Relaxed structures: Fm-3m LiF(100) on Fd-3m CoAl2O4(100)

4 cells of LiF(100) on 1 of CoAl2O4(100), with [01-1] along [011]; the film is strained by +1.7% and +1.7% in the plane and −0.9% along its normal. The learned potential PET-MAD placed the film on the substrate, for up to three pairs of terminations. DFT then relaxed up to 6 Å on each side of the interface, with the rest of the substrate held and the rest of the film rigid, and the same atoms of each slab alone.

The interface (18 Al, 9 Co, 36 F, 36 Li and 36 O atoms), relaxed in r2SCAN+rVV10:
135
Lattice="5.7049 0 0 0 5.7049 0 0 0 50.4" pbc="T T F"
O 1.255 5.503 6.895
O 4.094 4.053 7.414
Al 5.629 4.783 7.562
Co 2.711 5.496 8.054
O 5.605 1.723 9.07
Al 4.186 2.963 9.109
O 2.789 1.593 9.223
O 0.092 4.169 9.238
Al 1.334 2.791 9.46
O 2.704 4.104 9.473
Co 5.703 0.186 10.279
O 4.093 2.849 11.129
Al 2.878 1.41 11.268
O 1.567 2.779 11.268
Al 2.834 4.267 11.306
O 1.576 0.01 11.401
O 4.118 0 11.388
Co 5.631 2.852 12.311
O 2.852 1.263 13.189
O 2.852 4.442 13.189
Al 1.426 0 13.304
Al 4.279 0 13.304
O 0 1.263 13.42
O 0 4.442 13.42
Co 2.852 2.852 14.313
O 1.263 0 15.206
O 4.442 0 15.206
Al 0 1.426 15.321
Al 0 4.279 15.321
O 1.263 2.852 15.437
O 4.442 2.852 15.437
Co 2.852 0 16.33
O 0 1.59 17.223
O 0 4.115 17.223
Al 1.426 2.852 17.338
Al 4.279 2.852 17.338
O 2.852 1.59 17.454
O 2.852 4.115 17.454
Co 0 0 18.347
O 1.59 2.852 19.239
O 4.115 2.852 19.239
Al 2.852 1.426 19.355
Al 2.852 4.279 19.355
O 1.59 0 19.471
O 4.115 0 19.471
Co 0 2.853 20.331
O 2.851 1.277 21.275
O 2.851 4.429 21.275
Al 1.435 0 21.363
Al 4.255 0.001 21.379
O 5.677 1.256 21.429
O 5.676 4.451 21.429
Co 2.844 2.853 22.493
O 1.24 0.001 23.262
O 4.501 0.001 23.304
Al 0.037 1.45 23.263
Al 0.035 4.257 23.263
O 1.158 2.854 23.375
O 4.489 2.852 23.716
Co 2.833 0.003 24.503
Al 3.647 2.852 25.384
O 2.783 1.44 25.64
O 2.803 4.274 25.644
F 4.946 2.844 26.573
Li 2.668 1.259 27.505
Li 2.685 4.465 27.506
F 4.309 0.003 27.735
Li 0.081 1.389 27.686
Li 0.1 4.301 27.684
F 1.336 0.002 27.788
F 1.524 2.858 27.821
Li 4.261 0.003 29.628
Li 1.43 0.002 29.695
F 2.882 1.44 29.689
F 5.659 1.476 29.666
Li 1.462 2.855 29.669
F 5.66 4.234 29.667
F 2.883 4.272 29.69
Li 4.249 2.856 29.847
F 1.414 0.004 31.645
F 4.278 0.004 31.662
Li 2.845 1.418 31.663
Li 5.699 1.426 31.657
F 1.422 2.856 31.659
F 4.271 2.856 31.701
Li 2.845 4.294 31.663
Li 5.699 4.286 31.657
Li 1.42 0.004 33.634
Li 4.272 0.004 33.634
F 2.846 1.43 33.634
F 5.698 1.43 33.634
Li 1.42 2.856 33.634
Li 4.272 2.856 33.634
F 2.846 4.282 33.634
F 5.698 4.282 33.634
F 1.42 0.004 35.6
F 4.272 0.004 35.6
Li 2.846 1.43 35.6
Li 5.698 1.43 35.6
F 1.42 2.856 35.6
F 4.272 2.856 35.6
Li 2.846 4.282 35.6
Li 5.698 4.282 35.6
Li 1.42 0.004 37.566
Li 4.272 0.004 37.566
F 2.846 1.43 37.566
F 5.698 1.43 37.566
Li 1.42 2.856 37.566
Li 4.272 2.856 37.566
F 2.846 4.282 37.566
F 5.698 4.282 37.566
F 1.42 0.004 39.532
F 4.272 0.004 39.532
Li 2.846 1.43 39.532
Li 5.698 1.43 39.532
F 1.42 2.856 39.532
F 4.272 2.856 39.532
Li 2.846 4.282 39.532
Li 5.698 4.282 39.532
Li 1.425 0.006 41.513
Li 4.277 0.006 41.513
F 2.848 1.429 41.501
F 5.701 1.429 41.501
Li 1.425 2.858 41.513
Li 4.277 2.858 41.513
F 2.848 4.281 41.501
F 5.701 4.281 41.501
Li 2.847 1.428 43.429
Li 5.699 1.428 43.429
Li 2.847 4.28 43.429
Li 5.699 4.28 43.429
F 1.424 0.003 43.509
F 4.277 0.003 43.509
F 1.424 2.856 43.509
F 4.277 2.856 43.509

The strained slab of Fm-3m LiF(100) alone (36 F and 36 Li atoms), relaxed in r2SCAN+rVV10:
72
Lattice="5.7049 0 0 0 5.7049 0 0 0 30.24" pbc="T T F"
F 1.42 0.004 7.225
F 4.272 0.004 7.226
F 1.421 2.857 7.226
F 4.274 2.857 7.225
Li 2.844 1.429 7.285
Li 5.696 1.428 7.285
Li 2.845 4.283 7.285
Li 5.698 4.28 7.285
Li 1.417 0.004 9.209
Li 4.271 0.004 9.207
F 2.846 1.431 9.219
F 5.699 1.431 9.219
Li 1.417 2.856 9.204
Li 4.27 2.856 9.206
F 2.847 4.283 9.219
F 5.699 4.283 9.219
F 1.419 0.005 11.186
F 4.272 0.005 11.186
Li 2.843 1.432 11.187
Li 5.695 1.431 11.187
F 1.419 2.857 11.186
F 4.272 2.857 11.186
Li 2.843 4.283 11.187
Li 5.695 4.283 11.187
Li 1.418 0.006 13.157
Li 4.271 0.006 13.157
F 2.844 1.432 13.157
F 5.697 1.432 13.157
Li 1.418 2.858 13.157
Li 4.271 2.858 13.157
F 2.844 4.284 13.157
F 5.697 4.284 13.157
F 1.418 0.006 15.123
F 4.271 0.006 15.123
Li 2.844 1.432 15.123
Li 5.697 1.432 15.123
F 1.418 2.858 15.123
F 4.271 2.858 15.123
Li 2.844 4.284 15.123
Li 5.697 4.284 15.123
Li 1.418 0.006 17.089
Li 4.271 0.006 17.089
F 2.844 1.432 17.089
F 5.697 1.432 17.089
Li 1.418 2.858 17.089
Li 4.271 2.858 17.089
F 2.844 4.284 17.089
F 5.697 4.284 17.089
F 1.418 0.006 19.055
F 4.271 0.006 19.055
Li 2.844 1.432 19.055
Li 5.697 1.432 19.055
F 1.418 2.858 19.055
F 4.271 2.858 19.055
Li 2.844 4.284 19.055
Li 5.697 4.284 19.055
Li 1.423 0.008 21.036
Li 4.276 0.008 21.036
F 2.847 1.431 21.024
F 5.699 1.431 21.024
Li 1.423 2.861 21.036
Li 4.276 2.861 21.036
F 2.847 4.283 21.024
F 5.699 4.283 21.024
F 1.423 0.005 23.032
F 4.275 0.005 23.032
Li 2.846 1.43 22.951
Li 5.698 1.43 22.951
F 1.423 2.857 23.032
F 4.275 2.857 23.032
Li 2.846 4.282 22.951
Li 5.698 4.282 22.951

The interface (18 Al, 9 Co, 36 F, 36 Li and 36 O atoms), relaxed in r2SCAN+rVV10:
135
Lattice="5.7049 0 0 0 5.7049 0 0 0 50.4" pbc="T T F"
O 1.215 5.287 6.887
O 4.208 3.502 7.376
Al 5.591 4.462 7.465
Co 2.369 5.655 8.276
Al 4.192 2.875 9.099
O 5.655 1.711 9.185
O 0.076 4.184 9.24
O 2.759 1.579 9.307
Al 1.321 2.836 9.526
O 2.737 4.114 9.464
Co 5.692 0.146 10.307
O 4.084 2.843 11.168
Al 2.868 1.418 11.328
O 1.577 2.819 11.313
Al 2.855 4.276 11.328
O 1.582 0.011 11.436
O 4.117 0.002 11.427
Co 5.626 2.852 12.344
O 2.852 1.263 13.225
O 2.852 4.442 13.225
Al 1.426 0 13.341
Al 4.279 0 13.341
O 0 1.263 13.457
O 0 4.442 13.457
Co 2.852 2.852 14.35
O 1.263 0 15.242
O 4.442 0 15.242
Al 0 1.426 15.358
Al 0 4.279 15.358
O 1.263 2.852 15.473
O 4.442 2.852 15.473
Co 2.852 0 16.366
O 0 1.59 17.259
O 0 4.115 17.259
Al 1.426 2.852 17.375
Al 4.279 2.852 17.375
O 2.852 1.59 17.491
O 2.852 4.115 17.491
Co 0 0 18.383
O 1.59 2.852 19.276
O 4.115 2.852 19.276
Al 2.852 1.426 19.392
Al 2.852 4.279 19.392
O 1.59 0 19.507
O 4.115 0 19.507
Co 0.002 2.774 20.395
O 2.849 1.271 21.31
O 2.846 4.435 21.302
Al 1.426 0.014 21.4
Al 4.271 0.009 21.405
O 5.704 4.435 21.417
O 5.698 1.227 21.569
Co 2.803 2.85 22.498
Al 0.009 4.162 23.202
O 4.44 5.598 23.296
O 1.257 5.614 23.359
O 1.171 2.824 23.48
Al 0.025 1.363 23.609
O 4.439 2.867 23.618
Co 2.857 5.175 24.338
O 5.371 1.369 25.383
Al 4.237 2.665 25.503
O 3.178 4.01 25.665
Li 0.092 1.088 27.28
F 4.282 2.558 27.355
Li 2.821 4.15 27.563
F 1.435 2.621 27.712
F 1.457 5.496 27.713
Li 2.815 1.127 27.846
Li 0.121 4.138 27.837
F 4.341 5.482 27.781
F 0.018 1.221 29.73
F 2.894 1.221 29.702
Li 1.439 2.613 29.658
F 0.021 4.033 29.699
F 2.898 4.033 29.662
Li 1.437 5.503 29.707
Li 4.328 5.495 29.679
Li 4.32 2.615 29.773
Li 0.032 1.204 31.67
Li 2.878 1.204 31.682
F 1.459 2.632 31.67
F 4.305 2.633 31.684
Li 0.033 4.055 31.681
Li 2.877 4.056 31.654
F 1.458 5.479 31.661
F 4.305 5.478 31.667
F 0.029 1.203 33.64
F 2.881 1.203 33.64
Li 1.455 2.629 33.64
Li 4.308 2.629 33.64
F 0.029 4.056 33.64
F 2.881 4.056 33.64
Li 1.455 5.482 33.64
Li 4.308 5.482 33.64
Li 0.029 1.203 35.606
Li 2.881 1.203 35.606
F 1.455 2.629 35.606
F 4.308 2.629 35.606
Li 0.029 4.056 35.606
Li 2.881 4.056 35.606
F 1.455 5.482 35.606
F 4.308 5.482 35.606
F 0.029 1.203 37.572
F 2.881 1.203 37.572
Li 1.455 2.629 37.572
Li 4.308 2.629 37.572
F 0.029 4.056 37.572
F 2.881 4.056 37.572
Li 1.455 5.482 37.572
Li 4.308 5.482 37.572
Li 0.029 1.203 39.538
Li 2.881 1.203 39.538
F 1.455 2.629 39.538
F 4.308 2.629 39.538
Li 0.029 4.056 39.538
Li 2.881 4.056 39.538
F 1.455 5.482 39.538
F 4.308 5.482 39.538
F 0.031 1.202 41.507
F 2.884 1.202 41.507
Li 1.46 2.632 41.519
Li 4.313 2.632 41.519
F 0.031 4.055 41.507
F 2.884 4.055 41.507
Li 1.46 5.484 41.519
Li 4.313 5.484 41.519
Li 0.03 1.201 43.435
Li 2.882 1.201 43.435
Li 0.03 4.054 43.435
Li 2.882 4.054 43.435
F 1.46 2.629 43.515
F 4.312 2.629 43.515
F 1.46 5.481 43.515
F 4.312 5.481 43.515
